Relaxed structures: amorphous Ge38Sb29Se33

A learned potential made each cell by melting and quenching, and DFT then relaxed it at 0 K.

A cell of the glass, with its volume free (Ge37Sb28Se32), relaxed in r2SCAN+rVV10:
97
Lattice="13.9055 0 0 0 13.9055 0 0 0 13.9055" pbc="T T T"
Ge 5.287 5.156 0.382
Sb 13.206 1.019 0.596
Ge 11.384 7.377 0.648
Sb 8.451 10.544 0.621
Se 7.265 8.097 0.703
Sb 5.774 0.12 0.761
Se 9.155 4.896 1.009
Ge 1.196 5.704 1.178
Sb 4.214 9.671 1.409
Se 1.686 12.699 1.427
Ge 9.404 0.846 1.633
Ge 11.664 4.945 1.637
Ge 3.168 2.015 1.938
Se 3.666 6.219 1.921
Ge 4.062 12.284 1.91
Ge 10.79 9.212 2.229
Ge 12.553 11.021 2.238
Sb 1.315 10.009 2.437
Se 1.227 3.541 2.562
Sb 6.941 4.167 2.74
Sb 11.672 1.562 2.902
Se 0.918 7.298 3.192
Sb 7.551 0.243 3.494
Se 7.2 10.184 3.574
Se 4.648 2.906 3.77
Ge 8.899 8.464 3.844
Ge 11.773 12.883 3.753
Ge 2.976 4.782 4.007
Se 11.479 5.484 4.037
Sb 12.431 7.853 4.136
Se 3.989 12.953 4.207
Se 8.377 2.621 4.318
Ge 7.78 6.149 4.467
Sb 3.676 10.479 4.979
Se 5.565 6.681 5.236
Sb 9.385 12.776 5.256
Se 13.446 13.154 5.487
Se 0.038 2.748 5.602
Ge 6.251 10.272 5.824
Se 10.041 9.074 5.924
Sb 9.258 5.032 6.499
Se 1.95 8.119 6.749
Ge 13.295 8.277 6.824
Sb 10.023 1.175 6.877
Ge 6.451 8.115 6.975
Ge 7.415 12.058 7.019
Sb 5.649 0.239 7.115
Ge 1.089 4.407 7.067
Sb 12.509 11.297 7.094
Se 3.854 2.721 7.186
Ge 13.304 1.373 7.457
Se 12.784 5.891 7.543
Sb 6.825 4.242 7.828
Sb 8.975 7.592 7.798
Sb 2.982 10.394 7.835
Se 1.685 13.82 7.772
Ge 7.656 1.68 8.126
Ge 10.707 12.891 8.401
Sb 3.291 6.204 8.477
Ge 4.772 8.436 8.771
Ge 2.637 1.905 8.95
Sb 8.758 11.123 9.12
Sb 0.607 11.83 9.14
Se 0.705 3.232 9.323
Se 10.843 3.519 9.415
Se 11.885 8.871 9.441
Sb 4.902 12.607 9.44
Ge 13.051 6.753 9.803
Sb 1.605 7.817 10.189
Se 12.115 13.576 10.277
Ge 8.201 1.057 10.469
Ge 7.033 4.586 10.477
Se 4.571 4.88 10.646
Ge 3.745 0.704 10.807
Ge 10.643 1.503 10.765
Ge 7.278 12.692 10.758
Se 8.114 6.713 10.975
Sb 5.978 8.693 11.151
Sb 11.33 5.319 11.268
Ge 11.962 10.095 11.719
Se 1.611 0.305 11.834
Ge 7.341 2.692 12.101
Se 9.425 9.673 12.188
Ge 4.615 6.664 12.32
Se 13.054 3.959 12.564
Se 2.299 7.145 12.589
Sb 4.225 10.617 12.645
Ge 5.088 1.739 12.653
Sb 1.405 11.84 12.845
Ge 11.412 2.247 12.971
Se 13.004 8.248 13.061
Ge 6.529 11.991 13.068
Ge 9.11 7.357 13.252
Se 9.639 13.17 13.646
Se 3.597 3.364 13.676
Sb 12.222 12.311 13.803
Ge 9.129 2.729 13.891

A cell of the glass, with its volume free (Ge39Sb30Se34), relaxed in r2SCAN+rVV10:
103
Lattice="14.1706 0 0 0 14.1706 0 0 0 14.1706" pbc="T T T"
Se 11.226 5.999 0.115
Sb 2.975 8.795 0.796
Sb 9.332 11.972 0.846
Ge 5.771 1.025 0.926
Se 0.713 5.842 1.071
Ge 10.259 9.494 1.114
Sb 8.453 4.506 1.154
Sb 3.925 5.131 1.332
Ge 8.084 8.354 1.376
Se 13.681 12.549 1.427
Ge 13.406 3.948 1.757
Sb 11.047 1.65 1.982
Sb 5.95 9.848 1.992
Ge 11.419 13.192 2.045
Sb 6.059 3.353 2.159
Sb 0.553 8.599 2.406
Se 2.007 1.38 2.592
Ge 5.967 13.48 2.724
Se 3.779 12.499 3.074
Sb 7.845 11.69 3.236
Sb 12.031 6.267 3.31
Se 8.828 1.158 3.358
Ge 0.919 3.317 3.521
Ge 8.308 7.16 3.515
Sb 11.634 9.163 3.451
Ge 2.767 4.903 3.798
Sb 9.571 4.835 3.854
Se 6.046 6.516 4.08
Ge 3.226 0.375 4.368
Ge 1.799 7.188 4.437
Sb 1.461 10.618 4.366
Se 11.609 12.908 4.477
Se 5.675 0.574 4.784
Se 3.4 8.96 4.847
Ge 6.241 3.087 4.957
Sb 9.181 9.183 5.056
Ge 9.829 0.163 5.305
Se 3.809 3.377 5.347
Se 0.165 2.558 5.683
Sb 12.38 5.979 6.182
Se 13.906 9.885 6.222
Ge 6.498 6.85 6.414
Sb 1.473 14.113 6.392
Se 8.186 13.111 6.538
Se 10.531 1.951 6.738
Ge 10.091 7.308 6.775
Sb 0.576 7.494 6.871
Sb 6.55 9.52 6.936
Se 8.407 5.493 7.079
Se 4.461 5.951 7.337
Se 2.608 11.845 7.27
Ge 6.355 2.188 7.463
Ge 0.88 4.203 7.456
Ge 4.953 12.093 7.739
Ge 9.902 12.548 8.28
Ge 8.741 2.046 8.427
Ge 11.768 4.481 8.544
Se 5.019 0.342 8.585
Sb 13.232 13.056 8.628
Ge 2.631 0.89 8.668
Sb 4.311 8.51 8.655
Ge 5.127 4.036 8.759
Se 13.528 2.802 8.959
Ge 2.72 3.361 9.048
Se 10.227 8.229 8.963
Ge 7.992 9.021 9.189
Se 12.563 10.72 9.607
Se 9.445 0.249 9.907
Se 12.784 6.164 9.989
Se 4.654 10.961 10.035
Ge 1.416 13.239 9.972
Sb 9.173 4.227 10.07
Se 8.564 11.215 10.224
Sb 0.622 8.871 10.325
Ge 6.201 7.692 10.363
Ge 12.081 0.637 10.525
Ge 6.522 5.139 10.51
Se 2.446 6.775 10.804
Ge 2.373 11.048 10.959
Ge 1.681 4.367 11.135
Ge 10.829 10.921 11.325
Ge 6.486 1.77 11.39
Ge 13.352 4.264 11.604
Se 4.606 0.198 11.666
Se 0.644 0.356 11.924
Sb 9.974 6.812 12.114
Se 10.38 2.934 12.151
Se 11.332 13.092 12.392
Se 5.69 3.878 12.467
Ge 5.552 8.493 12.586
Ge 11.111 9.056 12.97
Sb 13.871 12.303 13.013
Ge 3.585 6.939 13.089
Sb 13.803 8.9 13.107
Ge 13.507 6.198 13.281
Se 7.589 0.647 13.521
Sb 2.706 3.326 13.515
Sb 7.395 6.844 13.548
Sb 5.88 11.014 13.484
Sb 2.959 11.374 13.65
Sb 3.402 0.522 13.912
Se 0.195 2.582 14.085
Ge 9.313 2.276 14.166

A cell of the glass, with its volume free (Ge37Sb28Se32), relaxed in r2SCAN+rVV10:
97
Lattice="13.9222 0 0 0 13.9222 0 0 0 13.9222" pbc="T T T"
Ge 1.218 11.087 0.03
Sb 12.417 5.838 0.08
Ge 10.686 9.588 0.219
Se 0.613 4.377 0.28
Se 9.01 5.659 0.633
Se 5.177 11.64 0.749
Se 4.768 5.509 0.754
Se 11.838 13.596 0.813
Ge 4.982 1.382 0.934
Ge 13.186 9.983 1.175
Ge 6.882 6.139 1.592
Se 6.799 8.537 1.631
Se 0.348 7.881 1.695
Ge 1.086 1.266 1.886
Ge 12.057 2.06 1.907
Se 9.302 10.696 1.869
Se 3.202 2.687 1.986
Se 9.403 2.307 2.327
Ge 10.687 12.458 2.627
Se 6.165 0.44 2.875
Se 2.283 13.386 3.274
Se 10.45 7.861 3.388
Se 12.798 11.058 3.388
Se 6.785 4.923 3.686
Se 3.332 9.56 3.707
Ge 5.08 12.176 3.727
Se 12.765 4.853 3.807
Ge 1.502 7.97 3.81
Se 2.382 5.755 3.914
Ge 9.001 4.052 3.952
Ge 9.746 0.503 4.242
Se 12.266 0.89 4.178
Ge 3.853 1.279 4.16
Sb 5.256 7.808 4.186
Ge 10.701 5.804 4.612
Se 7.48 11.4 4.697
Ge 11.894 9.231 4.782
Ge 13.033 2.951 5.237
Ge 1.987 12.42 5.75
Sb 1.658 2.481 5.828
Ge 0.092 8.368 5.836
Ge 6.637 9.408 5.865
Se 8.913 2.848 6.048
Sb 3.423 6.71 6.139
Se 4.447 13.09 6.147
Sb 6.738 1.191 6.187
Ge 10.672 10.304 6.632
Ge 7.939 12.72 6.736
Se 10.366 12.723 6.703
Ge 8.815 8.73 6.952
Se 0.91 0.285 7.07
Sb 4.407 4.248 7.185
Sb 10.03 6.313 7.233
Se 12.025 3.175 7.331
Sb 6.842 5.919 7.665
Sb 0.819 10.156 7.73
Sb 4.888 10.346 7.68
Sb 0.105 6.396 7.756
Ge 0.488 3.658 8.106
Ge 7.059 11.515 8.759
Sb 12.056 10.108 8.888
Sb 6.339 1.714 9.042
Sb 2.297 7.714 9.002
Sb 9.023 2.659 9.21
Ge 11.902 7.413 9.227
Sb 5.707 8.069 9.324
Se 3.254 4.73 9.414
Sb 8.395 9.295 9.52
Sb 2.728 1.217 10.2
Sb 7.693 4.991 10.267
Ge 6.634 13.356 10.399
Se 11.473 0.13 10.7
Se 13.122 3.495 10.687
Ge 9.931 6.549 10.759
Sb 3.669 10.635 11.042
Ge 4.341 13.183 11.19
Ge 5.326 3.899 11.303
Sb 0.802 10.477 11.408
Ge 9.482 1.324 11.461
Se 0.852 13.848 11.511
Ge 1.366 4.554 11.873
Ge 11.356 4.733 11.854
Sb 1.778 7.668 11.875
Sb 12.852 7.848 11.947
Se 10.077 10.961 12.227
Sb 5.047 6.541 12.274
Ge 12.1 12.212 12.313
Ge 12.814 1.622 12.38
Se 3.094 2.675 12.356
Sb 7.739 13.847 12.818
Sb 6.928 8.699 12.933
Se 10.379 2.873 13.046
Ge 9.38 7.586 13.102
Sb 6.824 2.628 13.433
Ge 4.025 13.447 13.617
Sb 3.589 9.746 13.863
Ge 1.599 13.538 13.895

A cell of the glass, with its volume free (Ge39Sb30Se34), relaxed in r2SCAN+rVV10:
103
Lattice="14.1382 0 0 0 14.1382 0 0 0 14.1382" pbc="T T T"
Se 4.691 5.568 0.033
Sb 7.146 2.688 0.18
Ge 11.18 6.561 0.232
Sb 2.029 8.18 0.195
Se 6.35 8.663 0.151
Sb 0.347 10.582 0.263
Se 11.368 1.832 0.591
Se 11.25 12.103 0.716
Sb 4.457 1.721 0.751
Ge 4.477 7.649 1.297
Sb 3.056 4.139 1.537
Se 8.206 10.953 1.764
Ge 6.025 11.96 1.784
Sb 12.684 14.05 1.838
Ge 9.306 13.247 2.026
Ge 0.494 7.545 2.348
Ge 2.518 12.481 2.282
Ge 10.75 3.397 2.361
Se 13.864 5.247 2.398
Se 8.012 3.314 2.531
Se 12.504 8.677 2.526
Ge 11.452 6.268 2.703
Se 4.21 10.729 2.666
Se 0.48 11.331 2.783
Se 1.094 1.766 2.914
Sb 8.216 6.902 2.969
Ge 4.951 1.226 3.321
Ge 5.577 6.896 3.402
Se 6.571 13.583 3.441
Ge 4.515 4.704 3.762
Ge 2.728 0.234 3.897
Sb 9.608 9.507 3.868
Se 2.004 7.942 4.18
Se 11.24 1.99 4.267
Ge 6.276 3.058 4.366
Sb 10.856 12.204 4.629
Sb 13.687 2.403 5.052
Sb 13.228 5.283 5.1
Sb 9.014 5.596 5.445
Sb 7.298 9.874 5.747
Sb 5.123 8.021 5.763
Se 8.655 1.436 5.87
Ge 1.427 6.383 5.91
Se 2.584 11.175 5.91
Ge 3.397 4.779 5.991
Ge 2.165 13.535 6.204
Se 13.883 13.681 6.234
Se 2.16 2.771 6.323
Ge 9.026 13.259 6.266
Sb 10.487 7.984 6.367
Ge 12.748 11.507 6.449
Sb 6.45 12.45 6.738
Ge 6.78 6.178 6.813
Sb 6.152 1.73 6.963
Ge 0.749 10.369 7.223
Ge 5.291 4.344 7.54
Ge 0.689 7.933 7.735
Ge 3.36 1.084 7.824
Se 12.682 4.834 7.879
Ge 12.443 7.227 8.157
Sb 8.776 9.42 8.181
Ge 10.292 13.38 8.369
Se 11.936 0.946 8.581
Se 4.39 9.721 8.627
Sb 9.919 3.702 8.674
Se 11.688 11.41 8.654
Ge 7.432 7.266 8.872
Ge 7.7 2.106 9.162
Sb 1.125 3.921 9.265
Sb 0.816 11.881 9.464
Ge 6.726 12.187 9.497
Se 1.501 1.29 9.57
Se 4.679 13.493 9.881
Ge 5.115 4.61 10.029
Ge 3.399 11.453 10.041
Se 8.488 13.987 10.035
Sb 9.099 5.892 10.338
Sb 1.318 7.541 10.326
Ge 11.28 7.447 10.365
Ge 3.929 8.269 10.507
Sb 11.144 2.135 10.782
Ge 5.925 6.857 10.781
Se 6.223 2.706 11.006
Se 0.297 9.863 11.063
Ge 13.459 3.465 11.187
Se 3.004 4.378 11.264
Se 9.915 11.237 11.405
Ge 12.351 5.598 11.651
Ge 2.814 1.869 11.804
Se 13.209 13.275 11.846
Sb 6.853 10.634 11.878
Ge 11.42 9.409 12.122
Sb 3.976 10.207 12.337
Ge 10.831 13.263 12.617
Se 10.584 4.614 13.07
Sb 7.507 6.535 13.072
Sb 0.666 2.733 13.367
Se 13.351 6.964 13.359
Sb 5.913 12.981 13.374
Se 9.648 8.314 13.597
Ge 0.061 0.164 13.76
Sb 2.219 12.73 13.76
Se 8.128 0.167 13.935

A cell of the glass, with its volume free (Ge37Sb28Se32), relaxed in r2SCAN+rVV10:
97
Lattice="13.9787 0 0 0 13.9787 0 0 0 13.9787" pbc="T T T"
Ge 7.649 1.826 0.103
Sb 11.38 1.012 0.175
Se 4.53 4.481 0.296
Se 10.243 12.597 0.311
Ge 0.13 7.844 0.839
Sb 3.886 8.686 0.8
Ge 1.481 5.838 1.128
Ge 13.654 11.373 1.152
Sb 8.856 5.764 1.312
Ge 10.311 9.389 1.419
Sb 12.067 3.834 1.488
Sb 5.373 1.63 1.562
Ge 5.972 11.602 1.78
Ge 9.357 1.71 1.903
Sb 3.324 11.272 1.88
Se 0.853 13.137 2.217
Sb 5.887 5.524 2.284
Sb 11.32 11.653 2.446
Se 6.652 9.358 2.455
Ge 13.296 1.045 2.569
Ge 3.308 6.64 2.583
Se 1.437 2.299 2.732
Ge 0.347 4.398 2.747
Se 0.221 9.361 2.716
Ge 6.582 13.671 3.036
Sb 9.863 3.925 3.282
Sb 9.336 7.863 3.371
Se 6.186 3.272 3.483
Se 8.861 0.081 3.617
Se 11.705 7.026 3.996
Ge 2.1 8.266 4.075
Ge 5.841 9.556 4.718
Sb 3.327 10.585 4.718
Se 5.048 13.91 4.846
Ge 0.638 4.908 5.173
Sb 12.426 0.867 5.288
Se 2.978 4.349 5.294
Se 6.16 7.221 5.276
Se 0.689 7.29 5.867
Se 7.437 10.907 5.858
Sb 13.776 10.871 6.012
Sb 0.857 13.565 5.964
Sb 10.939 11.383 6.438
Ge 13.119 3.211 6.459
Ge 11.656 6.529 6.493
Se 10.921 4.158 6.69
Se 9.468 7.665 7.007
Sb 5.792 12.666 6.996
Ge 3.458 5.252 7.442
Ge 5.114 7.106 7.437
Se 6.678 3.41 7.477
Se 3.646 1.258 7.642
Se 4.124 9.288 7.605
Se 8.107 13.838 7.721
Ge 10.565 9.476 8.294
Sb 11.08 13.625 8.297
Ge 4.53 3.317 8.507
Ge 8.625 5.806 8.589
Se 13.964 2.779 8.69
Sb 0.036 0.079 8.81
Sb 1.424 6.298 8.828
Sb 0.314 10.595 8.854
Ge 7.728 1.874 8.992
Se 6.549 7.069 9.32
Ge 12.477 6.022 9.42
Ge 12.593 8.62 9.506
Ge 2.611 0.355 9.635
Sb 2.507 8.893 9.584
Se 8.768 10.149 9.692
Sb 10.219 2.514 9.99
Se 3.687 12.225 10.031
Se 9.957 6.606 10.608
Se 6.219 1.152 10.716
Ge 4.851 3.138 10.942
Ge 11.019 12.884 10.912
Se 2.912 5.631 10.988
Ge 10.166 10.679 11.561
Ge 2.965 1.703 11.715
Ge 12.259 9.439 11.817
Sb 13.326 13.784 11.823
Ge 9.955 4.539 11.883
Se 13.321 5.992 11.935
Sb 9.285 0.682 11.975
Sb 5.869 5.332 12.167
Sb 5.47 9.251 12.36
Sb 0.337 11.197 12.422
Ge 3.318 11.797 12.382
Se 0.939 2.661 12.565
Ge 1.362 4.992 12.693
Se 7.683 8.011 12.984
Se 1.79 8.564 13.208
Sb 6.682 11.77 13.19
Ge 7.935 4.118 13.263
Se 3.389 0.05 13.391
Ge 8.778 10.137 13.541
Ge 11.266 5.729 13.718
Ge 11.866 8.156 13.893

A cell of the glass, with its volume free (Ge39Sb30Se34), relaxed in r2SCAN+rVV10:
103
Lattice="14.209 0 0 0 14.209 0 0 0 14.209" pbc="T T T"
Se 5.697 5.246 0.249
Se 3.763 1.953 0.303
Se 11.479 9.403 0.323
Sb 9.466 11.184 0.413
Sb 11.992 4.901 0.627
Se 1.251 9.897 0.572
Se 6.708 12.32 0.619
Se 12.87 12.42 0.838
Ge 7.935 4.16 0.9
Ge 7.162 8.302 0.962
Ge 3.219 8.883 1.395
Se 1.234 5.232 1.585
Ge 11.327 2.177 1.863
Se 3.617 12.696 1.987
Ge 6.827 10.523 2.245
Ge 12.75 0.179 2.349
Se 0.92 0.702 2.299
Sb 1.108 12.006 2.276
Sb 12.594 7.162 2.431
Ge 4.899 5.605 2.536
Ge 2.753 6.771 2.602
Sb 9.801 7.727 2.8
Ge 4.375 10.532 2.8
Se 6.321 7.394 3.26
Ge 8.058 3.894 3.418
Sb 12.582 10.583 3.659
Sb 9.53 1.671 3.844
Sb 5.456 3.349 3.781
Sb 8.371 11.701 4.152
Sb 5.57 13.999 4.215
Se 13.496 3.393 4.396
Ge 10.177 9.732 4.517
Ge 12.907 5.761 4.709
Sb 8.618 6.142 4.849
Sb 12.137 13.239 4.766
Se 3.286 10.44 4.926
Sb 3.214 1.264 5.012
Ge 2.505 7.06 5.079
Ge 11.361 2.92 5.412
Sb 0.741 13.49 5.632
Se 2.408 4.716 5.677
Ge 0.227 7.329 5.938
Ge 4.871 12.038 5.851
Ge 13.357 9.561 5.994
Se 10.91 5.29 6.116
Se 6.943 10.743 6.146
Sb 4.938 7.818 6.252
Sb 6.94 1.098 6.387
Sb 4.901 4.569 6.399
Sb 10.911 9.087 7.062
Ge 0.513 11.261 7.174
Se 11.69 1.596 7.34
Ge 14.121 1.218 7.44
Sb 4.33 1.798 7.567
Ge 10.728 11.785 7.702
Sb 7.983 13.053 7.835
Sb 7.589 8.034 8.031
Ge 1.528 3.098 8.204
Se 7.815 3.717 8.167
Sb 3.97 12.757 8.223
Ge 0.502 6.59 8.306
Se 13.715 4.454 8.541
Ge 3.838 8.551 8.595
Ge 2.388 10.585 8.607
Ge 13.044 12.047 8.747
Ge 8.093 5.793 9.376
Se 13.184 8.051 9.451
Se 13.728 0.022 9.582
Ge 6.056 11.831 9.636
Se 9.254 0.425 9.683
Sb 2.703 6.532 9.841
Se 10.435 5.424 10.045
Sb 5.952 9.144 10.135
Ge 8.015 2.47 10.233
Se 10.119 11.369 10.162
Ge 2.149 14.19 10.541
Se 1.948 2.477 10.689
Sb 4.689 3.841 10.659
Sb 9.697 8.865 10.909
Se 5.981 1.541 10.962
Se 1.811 10.646 10.977
Sb 13.448 11.07 11.203
Ge 8.188 12.784 11.204
Se 6.699 5.641 11.324
Se 4.784 12.702 11.545
Ge 9.575 3.871 11.685
Ge 13.856 7.386 11.71
Se 11.239 2.204 12.209
Ge 2.1 7.846 12.194
Ge 12.056 8.954 12.313
Sb 13.561 4.822 12.362
Se 8.131 9.968 12.691
Sb 13.285 13.617 12.733
Se 10.111 13.247 13.099
Se 1.669 13.725 13.056
Ge 3.783 3.963 13.265
Ge 1.78 5.541 13.454
Sb 9.471 5.756 13.581
Ge 4.565 11.521 13.692
Se 4.923 8.827 13.872
Se 7.725 2.004 14.045
Ge 10.036 1.322 14.134
Ge 1.304 1.801 14.198
